Relaxed structures from a DFT study of Ru(dmbd)(CO)3 adsorbed on Ru(0001) precovered with 7.5 H per nm²

They can include metastable forms and reference structures, such as a clean host or a free molecule. Learned potentials proposed many of the starting structures, and made any amorphous part.

A slab (C9H22O3Ru101), relaxed in rev-vdW-DF2 with the first 50 atoms held:
135
Lattice="13.5531 0 0 -6.7765 11.7373 0 0 0 25" pbc="T T F"
Ru 0 1.565 6
Ru 2.711 1.565 6
Ru 5.421 1.565 6
Ru 8.132 1.565 6
Ru 10.842 1.565 6
Ru -1.355 3.912 6
Ru 1.355 3.912 6
Ru 4.066 3.912 6
Ru 6.777 3.912 6
Ru 9.487 3.912 6
Ru -2.711 6.26 6
Ru 0 6.26 6
Ru 2.711 6.26 6
Ru 5.421 6.26 6
Ru 8.132 6.26 6
Ru -4.066 8.607 6
Ru -1.355 8.607 6
Ru 1.355 8.607 6
Ru 4.066 8.607 6
Ru 6.776 8.607 6
Ru -5.421 10.955 6
Ru -2.711 10.955 6
Ru 0 10.955 6
Ru 2.711 10.955 6
Ru 5.421 10.955 6
Ru 1.355 0.782 8.138
Ru 4.066 0.782 8.138
Ru 6.777 0.782 8.138
Ru 9.487 0.782 8.138
Ru 12.198 0.782 8.138
Ru 0 3.13 8.138
Ru 2.711 3.13 8.138
Ru 5.421 3.13 8.138
Ru 8.132 3.13 8.138
Ru 10.843 3.13 8.138
Ru -1.355 5.477 8.138
Ru 1.355 5.477 8.138
Ru 4.066 5.477 8.138
Ru 6.777 5.477 8.138
Ru 9.487 5.477 8.138
Ru -2.711 7.825 8.138
Ru 0 7.825 8.138
Ru 2.711 7.825 8.138
Ru 5.421 7.825 8.138
Ru 8.132 7.825 8.138
Ru -4.066 10.172 8.138
Ru -1.355 10.172 8.138
Ru 1.355 10.172 8.138
Ru 4.066 10.172 8.138
Ru 6.777 10.172 8.138
Ru -2.712 6.25 10.248
Ru 8.148 6.251 10.248
Ru -4.067 8.618 10.239
Ru -1.343 8.604 10.236
Ru 0.009 1.565 10.284
Ru 2.709 1.565 10.257
Ru 5.415 1.564 10.279
Ru 8.132 1.569 10.273
Ru 10.846 1.565 10.271
Ru -1.355 3.908 10.259
Ru 1.358 3.914 10.262
Ru 4.064 3.915 10.267
Ru 6.774 3.913 10.262
Ru 9.485 3.923 10.263
Ru 0.004 6.264 10.268
Ru 2.704 6.261 10.271
Ru 5.425 6.262 10.28
Ru 1.357 8.602 10.257
Ru 4.071 8.603 10.255
Ru 6.779 8.606 10.258
Ru -5.421 10.949 10.29
Ru -2.719 10.949 10.273
Ru 0.006 10.948 10.261
Ru 2.717 10.95 10.271
Ru 5.424 10.959 10.282
Ru 8.135 3.128 12.345
Ru -1.362 5.451 12.319
Ru 6.773 5.495 12.33
Ru -2.714 7.806 12.326
Ru 2.721 7.848 12.345
Ru 5.382 7.821 12.313
Ru 4.04 10.144 12.335
Ru 1.384 10.165 12.338
Ru 9.489 0.747 12.392
Ru 1.366 0.788 12.37
Ru 4.06 0.774 12.361
Ru 6.783 0.756 12.395
Ru 12.202 0.774 12.397
Ru 2.693 3.123 12.393
Ru 5.441 3.146 12.392
Ru 10.856 3.147 12.353
Ru -0.016 3.169 12.373
Ru 1.326 5.489 12.372
Ru 4.075 5.509 12.374
Ru 9.476 5.475 12.417
Ru 0.004 7.829 12.43
Ru 8.137 7.806 12.381
Ru 6.734 10.14 12.384
Ru -4.045 10.21 12.448
Ru -1.347 10.19 12.375
H 0.006 0.03 13.409
H -1.365 2.401 13.43
H 1.362 2.383 13.434
H 4.058 2.357 13.411
H 6.777 2.357 13.422
H 9.495 2.353 13.388
H 2.694 4.703 13.404
H 5.436 4.744 13.437
H 1.357 11.718 13.444
H 4.077 11.712 13.433
H 1.335 7.058 13.459
H -1.345 11.729 13.451
C -1.385 8.572 13.733
C 7.717 8.702 14.153
C 9.209 5.239 14.615
Ru -3.949 8.436 14.551
O 6.724 9.296 14.569
C -3.904 10.473 14.559
H 9.737 4.287 14.773
H 8.132 5.084 14.76
O -1.693 8.679 14.931
H -1.694 5.874 14.961
O -3.845 11.364 15.325
C 9.785 6.307 15.451
H 6.951 6.521 15.56
C -2.332 6.043 15.85
C 8.935 7.175 16.241
H -2.315 5.106 16.434
H -1.87 6.833 16.447
C 7.473 6.871 16.461
H 6.941 7.754 16.838
C -4.061 8.368 16.767
H -3.004 8.454 17.022
H 7.394 6.073 17.218
H -4.723 9.066 17.284

A slab (C9H22O3Ru101), relaxed in rev-vdW-DF2 with the first 50 atoms held:
135
Lattice="13.5531 0 0 -6.7765 11.7373 0 0 0 25" pbc="T T F"
Ru 0 1.565 6
Ru 2.711 1.565 6
Ru 5.421 1.565 6
Ru 8.132 1.565 6
Ru 10.842 1.565 6
Ru -1.355 3.912 6
Ru 1.355 3.912 6
Ru 4.066 3.912 6
Ru 6.777 3.912 6
Ru 9.487 3.912 6
Ru -2.711 6.26 6
Ru 0 6.26 6
Ru 2.711 6.26 6
Ru 5.421 6.26 6
Ru 8.132 6.26 6
Ru -4.066 8.607 6
Ru -1.355 8.607 6
Ru 1.355 8.607 6
Ru 4.066 8.607 6
Ru 6.776 8.607 6
Ru -5.421 10.955 6
Ru -2.711 10.955 6
Ru 0 10.955 6
Ru 2.711 10.955 6
Ru 5.421 10.955 6
Ru 1.355 0.782 8.138
Ru 4.066 0.782 8.138
Ru 6.777 0.782 8.138
Ru 9.487 0.782 8.138
Ru 12.198 0.782 8.138
Ru 0 3.13 8.138
Ru 2.711 3.13 8.138
Ru 5.421 3.13 8.138
Ru 8.132 3.13 8.138
Ru 10.843 3.13 8.138
Ru -1.355 5.477 8.138
Ru 1.355 5.477 8.138
Ru 4.066 5.477 8.138
Ru 6.777 5.477 8.138
Ru 9.487 5.477 8.138
Ru -2.711 7.825 8.138
Ru 0 7.825 8.138
Ru 2.711 7.825 8.138
Ru 5.421 7.825 8.138
Ru 8.132 7.825 8.138
Ru -4.066 10.172 8.138
Ru -1.355 10.172 8.138
Ru 1.355 10.172 8.138
Ru 4.066 10.172 8.138
Ru 6.777 10.172 8.138
Ru 1.36 3.905 10.248
Ru -2.694 6.256 10.211
Ru 8.132 6.253 10.241
Ru 0.001 10.964 10.238
Ru 0.002 1.559 10.268
Ru 2.717 1.567 10.267
Ru 5.425 1.559 10.262
Ru 8.125 1.569 10.285
Ru 10.845 1.565 10.262
Ru -1.363 3.93 10.285
Ru 4.064 3.906 10.259
Ru 6.781 3.908 10.275
Ru 9.494 3.909 10.255
Ru -0.014 6.255 10.294
Ru 2.719 6.261 10.261
Ru 5.42 6.252 10.277
Ru -4.058 8.609 10.257
Ru -1.348 8.608 10.261
Ru 1.35 8.606 10.266
Ru 4.065 8.606 10.276
Ru 6.777 8.605 10.277
Ru -5.418 10.954 10.283
Ru -2.704 10.954 10.261
Ru 2.711 10.954 10.276
Ru 5.418 10.953 10.271
Ru 0.006 3.113 12.329
Ru 2.716 3.119 12.334
Ru 10.834 3.095 12.32
Ru 1.373 5.45 12.326
Ru 6.777 5.514 12.331
Ru 9.468 5.479 12.345
Ru 0.028 7.841 12.345
Ru 8.124 7.796 12.343
Ru 1.342 0.802 12.366
Ru 4.045 0.778 12.393
Ru 6.781 0.754 12.395
Ru 9.514 0.805 12.365
Ru 12.196 0.805 12.363
Ru 5.413 3.142 12.395
Ru 8.168 3.122 12.381
Ru 4.066 5.483 12.363
Ru -2.743 7.795 12.364
Ru 2.686 7.813 12.361
Ru 5.437 7.81 12.371
Ru -1.362 10.116 12.443
Ru 1.348 10.147 12.363
Ru 6.777 10.148 12.399
Ru -4.082 10.158 12.369
Ru 4.059 10.166 12.398
Ru -1.287 5.473 12.525
H 8.123 0.018 13.419
H 10.847 0.039 13.434
H -0.004 0.052 13.424
H 6.754 2.325 13.396
H 4.045 2.361 13.433
H 5.44 4.69 13.425
H 4.029 7.007 13.426
H 2.67 9.365 13.433
H 5.432 9.375 13.441
H 8.133 9.37 13.426
H -4.069 11.736 13.423
H -1.346 11.691 13.433
C -1.98 8.904 13.89
C 0.035 4.746 14.104
C 9.366 4.82 14.226
H 1.143 5.056 14.217
H 0.02 3.646 14.372
O 8.764 3.893 14.731
Ru -3.093 6.402 14.673
H 0.527 7.347 14.7
H 11.516 3.095 14.897
C -0.743 5.596 15.032
O -2.095 8.647 15.074
C 0.058 6.784 15.533
C 8.922 7.155 15.46
C -2.026 3.554 15.902
C -1.782 5.04 15.879
O 8.006 7.568 16.033
H 0.89 6.39 16.145
H -0.507 7.499 16.131
H 10.578 3.309 16.392
H -1.206 3.074 16.465
C -2.508 5.89 16.752
H -2.098 6.829 17.125
H 10.288 5.429 17.388

A slab (C9H22O3Ru101), relaxed in rev-vdW-DF2 with the first 50 atoms held:
135
Lattice="13.5531 0 0 -6.7765 11.7373 0 0 0 25" pbc="T T F"
Ru 0 1.565 6
Ru 2.711 1.565 6
Ru 5.421 1.565 6
Ru 8.132 1.565 6
Ru 10.842 1.565 6
Ru -1.355 3.912 6
Ru 1.355 3.912 6
Ru 4.066 3.912 6
Ru 6.777 3.912 6
Ru 9.487 3.912 6
Ru -2.711 6.26 6
Ru 0 6.26 6
Ru 2.711 6.26 6
Ru 5.421 6.26 6
Ru 8.132 6.26 6
Ru -4.066 8.607 6
Ru -1.355 8.607 6
Ru 1.355 8.607 6
Ru 4.066 8.607 6
Ru 6.776 8.607 6
Ru -5.421 10.955 6
Ru -2.711 10.955 6
Ru 0 10.955 6
Ru 2.711 10.955 6
Ru 5.421 10.955 6
Ru 1.355 0.782 8.138
Ru 4.066 0.782 8.138
Ru 6.777 0.782 8.138
Ru 9.487 0.782 8.138
Ru 12.198 0.782 8.138
Ru 0 3.13 8.138
Ru 2.711 3.13 8.138
Ru 5.421 3.13 8.138
Ru 8.132 3.13 8.138
Ru 10.843 3.13 8.138
Ru -1.355 5.477 8.138
Ru 1.355 5.477 8.138
Ru 4.066 5.477 8.138
Ru 6.777 5.477 8.138
Ru 9.487 5.477 8.138
Ru -2.711 7.825 8.138
Ru 0 7.825 8.138
Ru 2.711 7.825 8.138
Ru 5.421 7.825 8.138
Ru 8.132 7.825 8.138
Ru -4.066 10.172 8.138
Ru -1.355 10.172 8.138
Ru 1.355 10.172 8.138
Ru 4.066 10.172 8.138
Ru 6.777 10.172 8.138
Ru -2.713 6.249 10.248
Ru 8.148 6.251 10.247
Ru -4.068 8.618 10.239
Ru -1.344 8.606 10.236
Ru 0.009 1.564 10.284
Ru 2.709 1.567 10.255
Ru 5.414 1.563 10.271
Ru 8.133 1.57 10.268
Ru 10.847 1.568 10.27
Ru -1.357 3.908 10.261
Ru 1.36 3.914 10.265
Ru 4.069 3.913 10.27
Ru 6.772 3.915 10.255
Ru 9.482 3.924 10.269
Ru 0.005 6.264 10.268
Ru 2.707 6.259 10.276
Ru 5.426 6.262 10.286
Ru 1.354 8.605 10.254
Ru 4.069 8.602 10.261
Ru 6.784 8.607 10.251
Ru -5.42 10.949 10.291
Ru -2.719 10.948 10.273
Ru 0.005 10.948 10.265
Ru 2.716 10.951 10.268
Ru 5.423 10.961 10.282
Ru 8.109 3.119 12.326
Ru -1.359 5.452 12.319
Ru 6.788 5.468 12.328
Ru -2.713 7.807 12.324
Ru 5.4 7.84 12.328
Ru 1.383 10.167 12.339
Ru 4.038 10.159 12.336
Ru 1.367 0.789 12.369
Ru 4.077 0.785 12.359
Ru 6.78 0.782 12.367
Ru 9.471 0.76 12.392
Ru 12.2 0.773 12.398
Ru 2.688 3.129 12.394
Ru 5.468 3.127 12.368
Ru 10.853 3.149 12.355
Ru -0.016 3.167 12.375
Ru 1.309 5.479 12.373
Ru 4.082 5.487 12.404
Ru 9.483 5.476 12.421
Ru 0.002 7.827 12.427
Ru 8.138 7.803 12.38
Ru 2.705 7.866 12.368
Ru 6.733 10.144 12.383
Ru -4.043 10.211 12.448
Ru -1.342 10.193 12.377
H 0.006 0.028 13.408
H 5.425 0.02 13.445
H 8.131 0.005 13.439
H 4.075 2.346 13.401
H 9.466 2.345 13.389
H -1.365 2.397 13.43
H 1.364 2.38 13.437
H 2.696 4.688 13.413
H 5.462 4.699 13.437
H 4.063 7.073 13.427
H 4.069 11.721 13.431
H 1.318 7.072 13.461
C -1.386 8.576 13.731
C 7.72 8.695 14.153
Ru -3.944 8.432 14.549
C 9.264 5.217 14.62
O 6.728 9.291 14.568
C -3.91 10.473 14.552
H 9.821 4.281 14.772
H 8.192 5.029 14.77
O -1.694 8.686 14.929
H -1.655 5.895 14.983
O -3.859 11.359 15.324
C 9.814 6.298 15.455
H 6.979 6.475 15.529
C -2.303 6.059 15.866
C 8.944 7.159 16.232
C 7.485 6.835 16.436
H -2.277 5.125 16.455
H -1.858 6.858 16.463
H 6.936 7.71 16.806
C -4.072 8.36 16.763
H -3.019 8.459 17.029
H 7.409 6.036 17.193
H -4.748 9.049 17.272
